Relaxed crystal structures

WAl12 (Im-3), relaxed in PBEsol:
{"group": "Im-3", "cell": {"a": 7.537}, "sites": [["Al", "24g", 0, 0.1856, 0.3089], ["W", "2a", 0, 0, 0]]}

TiAl12 (R-3), relaxed in r2SCAN:
{"group": "R-3", "cell": {"a": 10.201, "c": 6.906}, "sites": [["Ti", "3a", 0, 0, 0], ["Al", "18f", 0.2301, 0.3034, 0.0036], ["Al", "18f", 0.5383, 0.3835, 0.0002]]}

ZrAl12 (R-3), relaxed in r2SCAN:
{"group": "R-3", "cell": {"a": 10.313, "c": 7.008}, "sites": [["Zr", "3a", 0, 0, 0], ["Al", "18f", 0.2339, 0.3102, 0.001], ["Al", "18f", 0.5374, 0.3851, -0.0038]]}

NbAl12 (R-3), relaxed in r2SCAN:
{"group": "R-3", "cell": {"a": 10.272, "c": 6.865}, "sites": [["Nb", "3a", 0, 0, 0], ["Al", "18f", 0.23, 0.3018, 0.0061], ["Al", "18f", 0.5359, 0.381, -0.0013]]}

TiAl12 (Im-3), relaxed in r2SCAN:
{"group": "Im-3", "cell": {"a": 7.599}, "sites": [["Al", "24g", 0, 0.1876, 0.3077], ["Ti", "2a", 0, 0, 0]]}

TiAl12 (P63/m), relaxed in r2SCAN:
{"group": "P6_3/m", "cell": {"a": 10.13, "c": 4.674}, "sites": [["Ti", "2c", "1/3", "2/3", 0.25], ["Al", "6h", 0.5631, 0.9672, 0.25], ["Al", "6h", 0.0993, 0.3598, 0.25], ["Al", "6h", 0.8719, 0.0498, 0.25], ["Al", "6h", 0.7926, 0.2805, 0.25]]}

HfAl12 (P63/m), relaxed in r2SCAN:
{"group": "P6_3/m", "cell": {"a": 10.3, "c": 4.647}, "sites": [["Hf", "2c", "1/3", "2/3", 0.25], ["Al", "6h", 0.5672, 0.9749, 0.25], ["Al", "6h", 0.0988, 0.3547, 0.25], ["Al", "6h", 0.8729, 0.049, 0.25], ["Al", "6h", 0.7999, 0.2788, 0.25]]}

VAl12 (P63/m), relaxed in r2SCAN:
{"group": "P6_3/m", "cell": {"a": 10.184, "c": 4.557}, "sites": [["V", "2c", "1/3", "2/3", 0.25], ["Al", "6h", 0.5574, 0.9614, 0.25], ["Al", "6h", 0.1006, 0.3643, 0.25], ["Al", "6h", 0.8672, 0.0465, 0.25], ["Al", "6h", 0.7913, 0.2815, 0.25]]}

TaAl12 (P63/m), relaxed in PBEsol:
{"group": "P6_3/m", "cell": {"a": 10.131, "c": 4.749}, "sites": [["Ta", "2c", "1/3", "2/3", 0.25], ["Al", "6h", 0.5627, 0.964, 0.25], ["Al", "6h", 0.0959, 0.3609, 0.25], ["Al", "6h", 0.87, 0.0486, 0.25], ["Al", "6h", 0.7908, 0.2815, 0.25]]}

YAl12 (P63/m), relaxed in r2SCAN:
{"group": "P6_3/m", "cell": {"a": 10.725, "c": 4.539}, "sites": [["Y", "2c", "1/3", "2/3", 0.25], ["Al", "6h", 0.5823, 1.004, 0.25], ["Al", "6h", 0.1093, 0.3432, 0.25], ["Al", "6h", 0.8808, 0.0519, 0.25], ["Al", "6h", 0.829, 0.2774, 0.25]]}

TiAl12 (I4/m), relaxed in r2SCAN:
{"group": "I4/m", "cell": {"a": 10.266, "c": 3.918}, "sites": [["Ti", "2a", 0, 0, 0], ["Al", "8h", 0.2303, 0.1515, 0], ["Al", "8h", 0.08, 0.3896, 0], ["Al", "8h", 0.4594, 0.3074, 0]]}

TiAl12 (Cmmm), relaxed in r2SCAN:
{"group": "Cmmm", "cell": {"a": 3.964, "b": 52.527, "c": 3.949}, "sites": [["Ti", "4i", 0, 0.4632, 0], ["Al", "2a", 0, 0, 0], ["Al", "2c", 0.5, 0, 0.5], ["Al", "4i", 0, 0.0764, 0], ["Al", "4i", 0, 0.1541, 0], ["Al", "4i", 0, 0.2308, 0], ["Al", "4i", 0, 0.3074, 0], ["Al", "4i", 0, 0.384, 0], ["Al", "4j", 0, 0.0386, 0.5], ["Al", "4j", 0, 0.115, 0.5], ["Al", "4j", 0, 0.1923, 0.5], ["Al", "4j", 0, 0.2691, 0.5], ["Al", "4j", 0, 0.3459, 0.5], ["Al", "4j", 0, 0.4236, 0.5]]}
